Relaxed structures: Nb2Co7

Biaxial strain was applied to Nb2Co7 in the (100) plane. Positive strain is tensile. The atoms and the rest of the lattice relaxed, so that the only stress is the imposed one.

Nb2Co7 (C2/m), -1.6% biaxial strain in the (100) plane, spin-polarized, relaxed in PBEsol (VASP):
{"group": "C2/m", "cell": {"a": 4.567, "b": 7.833, "c": 5.973, "beta": 105.17}, "sites": [["Co", "2a", 0, 0, 0], ["Co", "4e", 0.25, 0.25, 0], ["Co", "8j", 0.122, 0.1641, 0.3477], ["Nb", "4i", 0.0948, 0.5, 0.2631]]}

Nb2Co7 (C2/m), -0.8% biaxial strain in the (100) plane, spin-polarized, relaxed in PBEsol (VASP):
{"group": "C2/m", "cell": {"a": 4.536, "b": 7.896, "c": 6.022, "beta": 105.77}, "sites": [["Co", "2a", 0, 0, 0], ["Co", "4e", 0.25, 0.25, 0], ["Co", "8j", 0.1259, 0.1637, 0.3479], ["Nb", "4i", 0.0985, 0.5, 0.2632]]}

Nb2Co7 (C2/m), +0.8% biaxial strain in the (100) plane, spin-polarized, relaxed in PBEsol (VASP):
{"group": "C2/m", "cell": {"a": 4.475, "b": 8.024, "c": 6.119, "beta": 107.37}, "sites": [["Co", "2a", 0, 0, 0], ["Co", "4e", 0.25, 0.25, 0], ["Co", "8j", 0.1388, 0.1622, 0.349], ["Nb", "4i", 0.109, 0.5, 0.2635]]}

Nb2Co7 (C2/m), +1.6% biaxial strain in the (100) plane, spin-polarized, relaxed in PBEsol (VASP):
{"group": "C2/m", "cell": {"a": 4.446, "b": 8.087, "c": 6.169, "beta": 108.86}, "sites": [["Co", "2a", 0, 0, 0], ["Co", "4e", 0.25, 0.25, 0], ["Co", "8j", 0.1539, 0.1606, 0.3505], ["Nb", "4i", 0.1188, 0.5, 0.2631]]}

Nb2Co7 (C2/m), +1.6% biaxial strain in the (100) plane, other dimensions held, spin-polarized, relaxed in PBEsol (VASP):
{"group": "C2/m", "cell": {"a": 4.511, "b": 8.087, "c": 6.168, "beta": 106.73}, "sites": [["Co", "2a", 0, 0, 0], ["Co", "4e", 0.25, 0.25, 0], ["Co", "8j", 0.1359, 0.1627, 0.3486], ["Nb", "4i", 0.1072, 0.5, 0.2634]]}
